Relaxed structures from a DFT study of interstitial H in amorphous Ga-Zn oxide (Ga:Zn = 5:1)

They can include metastable forms and reference structures, such as a clean host or a free molecule. Learned potentials proposed many of the starting structures, and made any amorphous part.

A periodic cell (Ga60HO102Zn12, charge +1), relaxed in HSE06:
175
Lattice="12.8936 0 0 0 12.8936 0 0 0 12.8936" pbc="T T T"
O 5.943 0.123 0.044
O 9.368 1.071 0.078
O 11.933 2.61 0.112
Ga 7.509 1.1 0.243
O 2.055 2.989 0.174
Zn 7.138 7.513 0.206
O 3.727 11.645 0.17
O 0.452 5.125 0.314
O 1.116 0.065 0.422
O 0.007 7.642 0.469
Ga 5.335 4.938 0.646
O 3.591 5.569 0.621
O 3.409 8.698 0.594
Ga 12.294 9.467 0.594
Zn 10.134 12.347 0.789
O 7.836 9.235 0.912
Ga 2.131 4.598 1.038
O 11.602 11.154 1.026
Zn 2.331 1.381 1.333
O 8.584 3.944 1.359
O 10.949 6.063 1.448
O 6.068 6.51 1.375
O 10.52 8.587 1.358
Ga 4.832 12.33 1.42
O 0.904 10.162 1.54
O 5.621 3.541 1.695
Ga 0.267 11.948 1.763
Ga 12.198 2.267 1.887
Ga 12.832 6.38 1.867
Ga 2.483 9.342 2.012
O 7.503 1.22 2.121
Ga 9.118 9.799 2.103
O 8.917 11.616 2.121
O 11.576 0.545 2.236
Ga 7.231 3.094 2.321
Ga 9.958 4.708 2.254
O 3.871 0.696 2.371
O 1.021 2.274 2.614
O 1.389 5.308 2.598
O 11.266 3.545 2.849
O 5.828 11.74 2.834
Ga 5.732 6.765 3.088
Ga 10.449 7.453 3.11
O 1.926 7.972 3.121
O 3.44 10.403 3.136
Ga 7.57 12.415 3.181
O 12.251 7.272 3.51
O 1.001 12.459 3.489
H 9.094 1.746 3.597
O 9.513 5.905 3.603
Ga 2.529 6.325 3.608
O 4.239 5.813 3.728
O 9.45 8.918 3.688
O 5.958 8.406 3.849
Zn 5.17 10.165 3.935
Ga 11.156 0.37 3.999
Ga 4.711 0.45 4.035
O 7.628 3.353 4.089
Ga 1.046 1.282 4.173
O 9.504 1.26 4.325
Zn 2.24 11.137 4.442
O 6.617 5.989 4.54
O 8.093 11.155 4.523
Zn 11.935 3.562 4.649
Ga 0.681 8.098 4.639
O 6.574 0.479 4.672
O 4.671 2.209 4.719
O 0.623 9.958 4.72
O 12.234 1.608 4.875
Zn 8.348 5.087 4.96
Ga 6.478 2.403 5.219
O 1.762 6.618 5.243
O 11.067 11.925 5.172
O 3.683 12.376 5.243
Ga 9.082 9.663 5.424
Ga 4.887 5.34 5.464
Ga 6.594 7.712 5.451
O 1.915 1.906 5.694
Ga 12.132 10.538 5.721
O 10.27 3.899 5.818
O 5.875 10.331 5.843
Ga 9.471 2.28 5.921
Ga 7.162 11.723 6.009
O 3.186 4.513 6.079
O 12.819 4.502 6.075
O 8.196 8.099 6.146
O 10.853 9.238 6.069
Ga 3.642 2.728 6.172
O 5.642 3.891 6.362
O 5.117 6.972 6.373
O 7.768 2.501 6.544
Ga 1.548 5.289 6.482
O 3.094 9.639 6.481
O 0.4 8.141 6.656
O 7.984 5.421 6.908
O 8.643 10.808 6.899
Ga 11.293 4.86 7.067
O 10.676 6.588 7.108
Ga 3.739 12.727 7.057
Zn 11.141 12.754 7.083
Ga 4.719 9.966 7.213
O 9.746 1.111 7.297
O 6.835 0.034 7.377
Ga 1.195 1.453 7.357
Ga 11.611 8.175 7.415
O 12.342 11.246 7.426
Ga 1.973 8.659 7.485
O 4.024 1.58 7.561
O 1.949 12.642 7.582
Ga 8.883 6.83 7.686
Ga 6.827 4.285 7.778
O 12.41 1.129 8.015
Ga 8.046 1.334 8.07
O 4.649 11.566 8.144
Ga 4.772 7.037 8.181
O 1.164 5.375 8.278
O 2.936 7.267 8.288
O 5.409 8.734 8.461
Ga 8.592 10.086 8.534
Ga 0.885 11.486 8.524
O 1.783 2.707 8.56
O 11.515 4.319 8.825
O 5.699 5.547 8.822
O 8.879 8.323 8.791
O 1.499 9.8 8.901
O 7.263 2.899 8.956
Ga 6.291 12.203 9.014
Ga 0.448 3.851 9.231
O 11.887 8.509 9.151
O 9.005 5.833 9.416
O 7.075 10.594 9.426
Zn 3.395 1.873 9.546
O 8.083 0.331 9.645
Ga 2.088 6.229 9.643
O 10.002 10.843 9.584
Ga 12.355 0.923 9.845
O 5.541 0.592 10.099
Ga 10.432 5.033 10.209
Ga 5.746 9.358 10.23
O 0.509 12.332 10.166
O 4.722 3.108 10.288
Ga 6.349 2.228 10.432
Ga 10.922 9.404 10.361
Ga 5.02 4.883 10.451
Zn 8.477 7.31 10.541
Ga 9.393 12.352 10.531
O 12.873 2.508 10.553
Ga 0.966 9.272 10.604
O 10.749 0.741 10.707
O 3.506 5.815 10.68
O 0.833 4.861 10.78
O 1.308 7.471 10.829
O 3.058 0.504 11.017
O 5.029 10.881 11.022
O 4.329 8.459 11.073
O 9.794 3.73 11.329
O 7.109 8.59 11.301
O 11.245 6.296 11.403
O 2.05 10.467 11.495
Ga 4.69 12.615 11.544
O 9.761 8.659 11.594
O 12.321 9.671 11.559
Ga 1.737 12.29 11.699
Ga 0.141 6.404 11.834
O 6.146 5.134 11.886
Ga 10.428 2.152 11.954
O 7.229 2.511 11.991
Ga 0.512 3.411 12.095
Ga 8.31 9.8 12.114
Ga 3.737 9.941 12.117
O 8.86 11.505 12.062
Zn 8.11 4.378 12.297
Zn 3.604 7.12 12.253
O 8.627 6.39 12.468
Ga 10.277 7.151 12.849

A periodic cell (Ga60HO102Zn12, charge -1), relaxed in r2SCAN:
175
Lattice="12.8936 0 0 0 12.8936 0 0 0 12.8936" pbc="T T T"
O 9.324 1.08 0.142
Ga 7.484 1.274 0.134
O 0.501 4.877 0.149
O 11.909 2.397 0.17
O 3.542 5.57 0.241
O 3.842 11.722 0.224
O 2.12 2.82 0.263
Zn 7.218 7.631 0.347
O 1.086 0.01 0.434
O 0.27 7.492 0.423
Ga 5.331 5.186 0.593
Ga 12.301 9.343 0.6
O 3.302 8.771 0.684
Zn 10.096 12.279 0.788
Ga 2.207 4.539 0.903
O 11.562 11.067 0.922
O 10.749 8.326 1.202
O 8.006 9.371 1.175
O 8.552 4.052 1.314
O 11.109 5.766 1.277
O 5.975 6.735 1.441
Ga 5.046 12.441 1.394
Zn 2.263 1.238 1.492
O 0.832 10.1 1.62
O 5.523 3.816 1.693
Ga 12.842 6.303 1.821
Ga 0.163 11.886 1.766
O 7.256 1.524 1.934
Ga 12.086 2.141 1.976
Ga 2.475 9.431 2.126
O 11.549 0.39 2.228
O 3.938 0.702 2.341
Ga 7.151 3.345 2.296
Ga 9.976 4.691 2.254
O 1.494 5.338 2.423
O 6.295 11.729 2.522
O 9.095 11.989 2.52
O 0.896 2.179 2.723
Ga 8.523 10.213 2.75
O 11.159 3.424 2.905
Ga 10.484 7.58 2.955
O 3.509 10.546 3.138
Ga 7.611 0.189 3.189
Ga 5.704 6.928 3.206
O 2.043 8.052 3.272
O 12.276 7.26 3.405
O 1.056 12.386 3.434
O 9.512 6.034 3.456
Ga 2.509 6.32 3.591
O 9.709 9.06 3.66
Ga 10.607 0.059 3.791
O 4.227 5.889 3.806
Zn 5.343 10.423 3.763
O 5.875 8.576 3.96
Ga 4.485 0.691 4.089
O 7.507 3.607 4.065
O 9.127 1.096 4.157
Ga 0.804 1.112 4.26
O 6.33 0.826 4.421
O 7.911 10.554 4.485
Zn 2.266 11.118 4.503
Ga 0.641 8.085 4.605
O 4.415 2.459 4.669
Zn 11.836 3.291 4.706
O 6.563 6.182 4.667
O 0.624 9.954 4.73
O 11.939 1.289 4.903
Zn 8.333 5.328 4.91
Ga 6.297 2.636 5.122
O 1.505 6.437 5.098
H 5.608 11.466 5.126
O 10.879 11.699 5.055
O 3.464 12.575 5.261
Ga 9.199 9.435 5.491
Ga 9.239 2.213 5.617
Ga 4.845 5.466 5.579
O 1.714 1.928 5.716
O 10.176 3.795 5.716
Ga 6.502 7.946 5.676
Ga 12.088 10.503 5.709
Ga 7.024 11.25 6.024
O 12.743 4.246 6.108
O 8.336 7.844 6.069
Ga 3.461 2.783 6.201
O 3.114 4.582 6.196
O 10.936 9.119 6.167
O 7.606 2.422 6.426
O 5.608 3.978 6.368
Ga 1.395 5.228 6.434
O 3.099 9.784 6.519
O 5.079 6.997 6.6
O 0.429 8.12 6.606
O 6.227 9.596 6.558
Zn 11.267 0.119 6.719
O 8.17 5.265 6.893
O 8.72 10.707 6.851
Ga 11.182 4.655 7.048
O 9.722 1.153 7.087
Ga 3.732 12.719 7.083
O 10.721 6.442 7.151
O 6.875 12.716 7.247
O 12.396 11.446 7.275
Ga 1.177 1.494 7.431
Ga 11.687 7.993 7.44
Ga 1.933 8.749 7.437
O 4.019 1.611 7.524
Ga 4.669 9.792 7.465
Ga 6.924 4.203 7.71
Ga 8.902 6.757 7.686
O 1.986 12.729 7.764
Ga 8.048 1.196 7.88
O 12.375 1.238 8.051
O 2.814 7.324 8.142
O 4.668 11.534 8.113
O 0.962 5.467 8.184
Ga 4.687 6.896 8.45
Ga 8.624 10.04 8.515
Ga 0.821 11.54 8.529
O 1.826 2.793 8.564
O 7.338 2.77 8.848
O 11.49 4.191 8.843
O 6.009 5.479 8.817
O 8.86 8.267 8.792
O 5.17 8.632 8.837
O 1.439 9.852 8.901
Ga 6.329 12.141 8.962
Ga 0.472 3.917 9.236
O 11.957 8.39 9.163
O 7.104 10.529 9.428
O 8.108 0.224 9.533
Zn 3.426 1.904 9.511
O 9.025 5.824 9.485
Ga 2.07 6.259 9.499
O 10.057 10.776 9.587
Ga 12.303 0.982 9.861
O 5.532 0.59 9.98
O 3.838 6.05 10.048
Ga 10.472 5.002 10.197
O 0.433 12.361 10.197
Ga 6.385 2.201 10.307
O 4.76 3.127 10.298
Ga 5.197 4.885 10.395
Ga 11.017 9.346 10.35
Ga 5.857 9.37 10.415
Ga 9.411 12.295 10.49
O 0.03 2.562 10.594
O 1.135 4.99 10.63
Zn 8.507 7.347 10.579
Ga 1.099 9.285 10.646
O 10.697 0.773 10.705
O 1.583 7.507 10.909
O 3.036 0.538 10.985
O 5.017 10.929 10.981
O 11.39 6.25 11.326
O 9.858 3.771 11.414
O 4.577 8.489 11.461
O 7.27 8.689 11.499
O 2.152 10.522 11.504
Ga 4.681 12.661 11.482
O 9.877 8.617 11.598
O 12.422 9.588 11.56
Ga 1.714 12.322 11.683
O 7.296 2.625 11.824
Ga 0.303 6.312 11.786
O 6.217 5.269 11.874
Ga 10.369 2.14 11.998
O 8.96 11.515 12.104
Zn 3.378 7.28 12.244
Ga 0.517 3.148 12.251
Zn 8.129 4.473 12.262
Ga 3.821 10.023 12.266
Ga 8.582 9.774 12.351
O 8.66 6.439 12.521
O 5.961 0.268 12.787
Ga 10.406 6.991 12.801

A periodic cell (Ga60HO102Zn12, charge -1), relaxed in HSE06:
175
Lattice="12.8936 0 0 0 12.8936 0 0 0 12.8936" pbc="T T T"
O 9.322 1.072 0.119
Ga 7.488 1.281 0.127
O 0.502 4.881 0.136
O 11.907 2.395 0.172
O 3.547 5.574 0.244
O 3.862 11.723 0.219
O 2.112 2.834 0.264
O 1.102 0.005 0.434
O 0.266 7.495 0.416
Zn 7.229 7.638 0.365
Ga 5.334 5.189 0.592
Ga 12.299 9.351 0.598
O 3.299 8.786 0.683
Zn 10.091 12.278 0.8
Ga 2.202 4.553 0.891
O 11.572 11.076 0.916
O 10.761 8.324 1.202
O 8.021 9.375 1.179
O 8.557 4.06 1.32
O 11.115 5.777 1.283
O 5.974 6.735 1.446
Ga 5.053 12.452 1.389
Zn 2.267 1.251 1.489
O 0.828 10.1 1.62
O 5.538 3.823 1.688
Ga 12.842 6.323 1.82
Ga 0.17 11.888 1.758
O 7.275 1.53 1.927
Ga 12.082 2.14 1.977
Ga 2.468 9.428 2.127
O 11.545 0.395 2.233
O 3.941 0.7 2.342
Ga 7.158 3.346 2.295
Ga 9.982 4.698 2.252
O 1.492 5.354 2.408
O 6.288 11.74 2.523
O 9.086 11.985 2.526
O 0.891 2.179 2.72
Ga 8.533 10.211 2.759
O 11.163 3.431 2.896
Ga 10.49 7.58 2.955
O 3.501 10.532 3.144
Ga 7.615 0.194 3.181
Ga 5.689 6.925 3.207
O 2.035 8.051 3.271
O 12.278 7.268 3.405
O 1.043 12.392 3.43
O 9.52 6.036 3.454
Ga 2.498 6.322 3.591
O 9.709 9.051 3.661
Ga 10.624 0.084 3.808
O 4.214 5.896 3.81
Zn 5.341 10.417 3.755
O 5.858 8.565 3.963
Ga 4.496 0.686 4.085
O 7.5 3.61 4.062
O 9.132 1.099 4.161
Ga 0.799 1.116 4.252
O 6.336 0.833 4.406
O 7.906 10.529 4.487
Zn 2.256 11.13 4.488
Ga 0.641 8.091 4.608
O 4.422 2.447 4.671
Zn 11.826 3.302 4.704
O 6.546 6.18 4.663
O 0.617 9.954 4.746
O 11.94 1.304 4.887
Zn 8.318 5.339 4.907
Ga 6.3 2.635 5.119
O 1.503 6.442 5.099
H 5.619 11.487 5.124
O 10.898 11.72 5.063
O 3.473 12.575 5.256
Ga 9.185 9.406 5.492
Ga 9.236 2.21 5.625
Ga 4.84 5.46 5.576
O 1.706 1.916 5.717
O 10.181 3.782 5.733
Ga 6.484 7.941 5.676
Ga 12.078 10.503 5.716
Ga 7.027 11.234 6.026
O 12.739 4.267 6.098
O 8.316 7.83 6.069
Ga 3.451 2.77 6.184
O 3.108 4.566 6.173
O 10.931 9.115 6.16
O 7.602 2.411 6.421
O 5.609 3.976 6.362
Ga 1.398 5.225 6.425
O 6.207 9.592 6.548
O 5.072 6.982 6.604
O 0.426 8.12 6.609
O 3.094 9.784 6.555
Zn 11.257 0.108 6.737
O 8.168 5.259 6.896
O 8.712 10.675 6.851
Ga 11.185 4.66 7.048
O 9.718 1.153 7.09
Ga 3.723 12.71 7.077
O 10.714 6.441 7.152
O 6.893 12.702 7.248
O 12.384 11.432 7.288
Ga 1.185 1.482 7.436
Ga 11.68 7.992 7.431
O 3.987 1.604 7.516
Ga 1.923 8.75 7.453
Ga 4.668 9.793 7.481
Ga 6.917 4.201 7.705
Ga 8.897 6.746 7.694
O 1.977 12.711 7.75
Ga 8.049 1.191 7.879
O 12.385 1.222 8.055
O 4.677 11.541 8.103
O 0.997 5.45 8.179
O 2.813 7.338 8.161
Ga 4.688 6.897 8.453
Ga 8.617 10.03 8.521
Ga 0.81 11.54 8.534
O 1.813 2.775 8.577
O 7.333 2.764 8.835
O 11.504 4.206 8.84
O 6.007 5.473 8.814
O 8.823 8.255 8.79
O 5.177 8.629 8.843
O 1.408 9.849 8.912
Ga 6.335 12.141 8.957
Ga 0.479 3.922 9.238
O 11.923 8.381 9.155
O 7.1 10.53 9.425
O 8.12 0.222 9.53
Zn 3.428 1.913 9.515
O 9.036 5.824 9.489
Ga 2.076 6.261 9.503
O 10.047 10.766 9.592
Ga 12.312 0.99 9.865
O 5.551 0.585 9.984
O 3.843 6.042 10.036
Ga 10.478 4.999 10.197
O 0.448 12.377 10.198
Ga 6.391 2.201 10.299
O 4.772 3.127 10.29
Ga 5.202 4.884 10.391
Ga 11.017 9.346 10.351
Ga 5.859 9.372 10.421
Ga 9.416 12.293 10.491
O 0.026 2.572 10.6
O 1.128 5.005 10.622
Zn 8.512 7.349 10.584
O 10.706 0.768 10.702
Ga 1.107 9.288 10.66
O 1.581 7.509 10.912
O 3.053 0.537 10.989
O 5.018 10.93 10.979
O 11.387 6.246 11.332
O 9.866 3.762 11.407
O 4.578 8.498 11.468
O 7.271 8.698 11.508
O 2.158 10.53 11.504
Ga 4.694 12.659 11.481
O 9.879 8.62 11.6
O 12.424 9.586 11.557
Ga 1.728 12.329 11.682
O 7.3 2.621 11.814
Ga 0.297 6.316 11.781
O 6.213 5.257 11.874
Ga 10.374 2.133 11.991
O 8.974 11.507 12.1
Ga 0.509 3.151 12.257
Zn 8.137 4.471 12.264
Zn 3.379 7.293 12.259
Ga 3.825 10.03 12.265
Ga 8.584 9.774 12.352
O 8.664 6.446 12.526
O 5.968 0.275 12.787
Ga 10.409 6.993 12.803

A periodic cell (Ga60HO102Zn12, charge -1), relaxed in r2SCAN:
175
Lattice="12.8936 0 0 0 12.8936 0 0 0 12.8936" pbc="T T T"
O 5.964 0.163 0.017
O 11.946 2.571 0.141
O 9.356 1.09 0.158
O 2.099 2.896 0.2
O 3.822 11.652 0.203
Ga 7.49 1.181 0.252
O 0.549 5.028 0.28
Zn 7.287 7.622 0.38
O 1.058 12.891 0.42
O 0.207 7.558 0.466
Ga 5.419 5.015 0.63
O 3.65 5.583 0.564
O 3.415 8.721 0.583
Ga 12.291 9.367 0.629
Zn 10.091 12.329 0.869
Ga 2.251 4.532 1.005
O 8.094 9.34 1.119
O 11.517 11.054 1.071
O 10.7 8.382 1.264
Zn 2.233 1.295 1.384
O 8.614 3.988 1.367
O 11.089 5.861 1.372
O 6.11 6.589 1.399
Ga 4.944 12.345 1.486
O 0.87 10.118 1.569
O 5.66 3.634 1.702
Ga 0.027 6.25 1.82
Ga 0.173 11.894 1.788
Ga 12.12 2.214 1.934
Ga 2.506 9.382 2.004
O 7.378 1.337 2.077
O 11.544 0.473 2.219
O 3.851 0.732 2.307
Ga 9.992 4.701 2.309
Ga 7.272 3.17 2.373
O 1.508 5.248 2.556
Ga 9.016 10.009 2.582
O 9.147 11.872 2.635
O 0.927 2.181 2.69
O 6.066 11.731 2.798
O 11.247 3.495 2.927
Ga 10.638 7.484 2.988
O 3.408 10.582 3.048
Ga 5.685 6.781 3.117
O 2.076 8.016 3.169
Ga 7.554 0.024 3.503
O 9.547 6.047 3.531
O 12.4 7.151 3.458
O 0.978 12.382 3.49
Ga 2.582 6.312 3.578
Ga 10.615 0.126 3.798
O 4.258 5.708 3.762
O 5.474 8.422 3.822
O 10.184 9.093 3.762
Zn 5.142 10.296 3.813
Ga 4.412 0.846 4.045
O 7.551 3.619 4.126
O 7.874 9.671 4.07
Ga 0.788 1.154 4.24
O 9.162 1.179 4.191
H 7.4 10.509 4.228
O 6.208 1.01 4.47
Zn 2.228 11.135 4.459
O 6.618 6.242 4.61
Ga 0.737 8.076 4.602
O 4.314 2.602 4.677
Zn 11.864 3.364 4.749
O 0.63 9.912 4.774
O 11.955 1.367 4.92
Zn 8.326 5.347 4.95
O 10.905 11.771 5.081
Ga 6.257 2.737 5.18
O 1.736 6.567 5.177
O 3.619 12.501 5.213
Ga 6.468 8.104 5.422
Ga 9.277 9.296 5.483
Ga 9.216 2.288 5.647
Ga 4.836 5.522 5.558
O 1.715 1.917 5.72
O 10.19 3.861 5.749
Ga 12.082 10.527 5.708
O 5.992 10.027 5.849
Ga 7.423 11.814 5.882
O 12.76 4.415 6.125
O 8.223 7.904 6.136
Ga 3.398 2.855 6.235
O 3.124 4.66 6.299
O 10.964 9.168 6.317
O 5.612 4.079 6.395
O 5.077 7.142 6.432
O 7.602 2.54 6.511
Ga 1.422 5.361 6.505
O 3.107 9.745 6.501
Zn 11.286 0.186 6.704
O 0.504 8.021 6.713
O 8.706 10.656 6.719
O 8.141 5.337 6.947
Ga 3.771 12.793 7.034
O 9.721 1.215 7.117
Ga 11.175 4.744 7.065
O 10.71 6.527 7.205
Ga 4.776 9.958 7.22
O 12.447 11.489 7.249
Ga 1.181 1.479 7.439
O 6.959 12.877 7.355
O 4.037 1.666 7.512
Ga 11.756 8.028 7.535
Ga 2.033 8.69 7.493
Ga 6.905 4.264 7.747
Ga 8.884 6.828 7.722
O 2.035 12.736 7.74
O 12.376 1.256 8.049
Ga 8.098 1.367 8.004
O 4.728 11.61 8.053
O 1.046 5.479 8.302
Ga 4.829 7.078 8.255
O 2.98 7.309 8.322
O 1.834 2.797 8.548
O 5.452 8.785 8.547
Ga 8.661 10.113 8.457
Ga 0.882 11.518 8.49
O 11.477 4.254 8.847
O 5.805 5.59 8.828
O 8.893 8.348 8.809
O 1.494 9.837 8.888
O 7.341 2.915 8.963
Ga 6.336 12.223 8.986
Ga 0.439 3.878 9.232
O 11.999 8.504 9.248
O 7.171 10.631 9.411
Zn 3.439 1.885 9.532
O 8.999 5.876 9.501
O 8.114 0.382 9.643
Ga 2.122 6.225 9.625
O 10.045 10.863 9.571
Ga 12.315 0.933 9.857
O 5.534 0.617 10.055
Ga 10.438 5.028 10.222
O 0.463 12.325 10.158
O 4.768 3.129 10.271
Ga 5.865 9.418 10.297
Ga 6.399 2.228 10.402
Ga 5.1 4.904 10.432
Ga 10.97 9.435 10.386
Ga 9.396 12.36 10.533
O 0.029 2.501 10.563
O 3.59 5.86 10.629
Zn 8.494 7.379 10.6
Ga 0.985 9.272 10.601
O 10.735 0.764 10.751
O 0.935 4.849 10.768
O 1.403 7.484 10.84
O 5.031 10.943 10.943
O 3.047 0.52 11.018
O 4.458 8.489 11.135
O 9.811 3.749 11.38
O 11.336 6.263 11.384
O 7.203 8.706 11.474
O 2.096 10.482 11.474
O 9.836 8.648 11.599
O 12.367 9.679 11.604
Ga 4.696 12.652 11.555
Ga 1.71 12.291 11.678
Ga 0.246 6.371 11.832
O 6.222 5.185 11.867
Ga 10.41 2.158 12.018
O 7.26 2.562 11.964
Ga 0.547 3.356 12.126
Ga 3.789 9.978 12.124
O 8.951 11.546 12.128
Zn 3.627 7.153 12.231
Zn 8.132 4.421 12.316
Ga 8.515 9.813 12.282
O 8.665 6.423 12.525
Ga 10.38 7.035 12.852

A periodic cell (Ga60HO102Zn12, charge -1), relaxed in HSE06:
175
Lattice="12.8936 0 0 0 12.8936 0 0 0 12.8936" pbc="T T T"
O 5.985 0.158 0.017
O 9.36 1.079 0.128
O 11.951 2.569 0.139
Ga 7.503 1.186 0.244
O 2.094 2.915 0.201
O 3.862 11.64 0.208
O 0.542 5.035 0.274
Zn 7.273 7.606 0.362
O 1.094 12.89 0.425
O 0.211 7.566 0.455
Ga 5.417 4.997 0.623
O 3.652 5.566 0.556
O 3.402 8.719 0.592
Ga 12.288 9.382 0.625
Zn 10.084 12.33 0.906
Ga 2.236 4.55 1.001
O 11.548 11.086 1.044
O 8.08 9.312 1.11
O 10.714 8.386 1.241
Zn 2.257 1.312 1.379
O 8.622 3.998 1.371
O 11.088 5.879 1.37
O 6.104 6.569 1.391
Ga 4.969 12.348 1.485
O 0.869 10.115 1.573
O 5.675 3.633 1.706
Ga 0.019 6.281 1.816
Ga 0.193 11.897 1.776
Ga 12.13 2.225 1.929
Ga 2.498 9.372 2.014
O 7.404 1.351 2.066
O 11.538 0.494 2.232
O 3.873 0.729 2.305
Ga 9.999 4.716 2.304
Ga 7.284 3.176 2.373
O 1.494 5.276 2.541
Ga 8.916 10.02 2.596
O 9.075 11.859 2.598
O 0.938 2.195 2.68
O 6.057 11.736 2.819
O 11.257 3.512 2.912
Ga 10.625 7.507 2.97
Ga 5.662 6.76 3.102
O 3.398 10.562 3.061
O 2.065 8.019 3.191
O 12.385 7.186 3.448
Ga 7.586 0.023 3.466
O 9.551 6.056 3.521
O 0.974 12.403 3.481
Ga 2.558 6.314 3.595
O 10.107 9.092 3.734
O 4.231 5.709 3.759
O 5.478 8.4 3.787
Zn 5.129 10.278 3.832
Ga 10.717 0.237 3.874
Ga 4.454 0.822 4.037
O 7.559 3.616 4.127
O 7.826 9.685 4.099
Ga 0.82 1.177 4.227
O 9.194 1.191 4.205
H 7.353 10.506 4.305
Zn 2.213 11.148 4.444
O 6.245 1.005 4.455
O 6.582 6.217 4.6
Ga 0.722 8.088 4.611
O 4.343 2.571 4.679
Zn 11.863 3.401 4.737
O 0.612 9.925 4.782
O 11.991 1.408 4.904
Zn 8.309 5.368 4.938
O 10.934 11.818 5.103
Ga 6.275 2.726 5.177
O 1.7 6.561 5.183
O 3.623 12.506 5.204
Ga 6.432 8.094 5.412
Ga 4.84 5.504 5.542
Ga 9.243 9.272 5.476
O 1.725 1.915 5.721
Ga 9.216 2.301 5.662
Ga 12.067 10.531 5.718
O 10.203 3.856 5.765
O 5.944 9.96 5.835
Ga 7.53 11.899 5.89
O 12.762 4.422 6.128
O 8.199 7.879 6.113
Ga 3.413 2.84 6.217
O 3.12 4.638 6.268
O 10.952 9.151 6.268
O 5.605 4.061 6.391
O 5.062 7.115 6.427
O 7.606 2.543 6.52
Ga 1.43 5.344 6.505
O 3.088 9.754 6.549
O 0.494 8.042 6.714
O 8.71 10.638 6.726
Zn 11.26 0.144 6.782
O 8.125 5.333 6.943
Ga 3.757 12.779 7.022
O 9.719 1.222 7.128
Ga 11.183 4.75 7.068
O 10.699 6.525 7.191
Ga 4.771 9.951 7.226
O 12.409 11.444 7.296
O 6.996 0.003 7.374
Ga 1.194 1.469 7.437
O 4.003 1.649 7.51
Ga 11.736 8.033 7.511
Ga 2.016 8.691 7.518
Ga 6.893 4.262 7.741
Ga 8.876 6.816 7.713
O 2.015 12.707 7.706
Ga 8.112 1.386 8.035
O 4.75 11.619 8.025
O 12.394 1.225 8.057
Ga 4.817 7.073 8.245
O 1.078 5.457 8.302
O 2.972 7.31 8.329
Ga 8.65 10.105 8.464
Ga 0.872 11.512 8.501
O 1.819 2.773 8.567
O 5.43 8.776 8.558
O 11.49 4.265 8.846
O 5.787 5.583 8.82
O 8.843 8.335 8.788
O 1.463 9.83 8.912
O 7.337 2.922 8.966
Ga 6.34 12.227 8.977
Ga 0.445 3.88 9.238
O 11.947 8.483 9.224
O 7.159 10.634 9.398
Zn 3.44 1.89 9.54
O 9.015 5.874 9.491
Ga 2.123 6.225 9.632
O 10.03 10.853 9.578
O 8.136 0.389 9.66
Ga 12.335 0.937 9.869
O 5.557 0.612 10.062
Ga 10.443 5.024 10.22
O 0.493 12.341 10.165
O 4.773 3.13 10.266
Ga 5.866 9.418 10.298
Ga 6.4 2.231 10.404
Ga 5.095 4.905 10.428
Ga 10.975 9.435 10.379
O 0.019 2.513 10.57
O 3.593 5.867 10.628
Zn 8.505 7.381 10.588
Ga 1.008 9.278 10.633
Ga 9.404 12.355 10.55
O 10.754 0.753 10.75
O 0.937 4.854 10.768
O 1.389 7.483 10.832
O 5.024 10.939 10.932
O 3.074 0.516 11.031
O 4.481 8.493 11.172
O 9.823 3.738 11.369
O 11.335 6.254 11.386
O 7.21 8.71 11.461
O 2.113 10.487 11.492
O 9.84 8.646 11.587
O 12.372 9.676 11.592
Ga 4.72 12.641 11.557
Ga 1.735 12.296 11.682
Ga 0.239 6.375 11.83
O 6.214 5.169 11.864
Ga 10.424 2.15 12.008
O 7.257 2.563 11.962
Ga 0.545 3.366 12.128
Ga 3.803 9.976 12.142
O 8.962 11.526 12.131
Zn 3.64 7.15 12.245
Zn 8.145 4.416 12.314
Ga 8.521 9.8 12.284
O 8.67 6.425 12.512
Ga 10.38 7.041 12.841
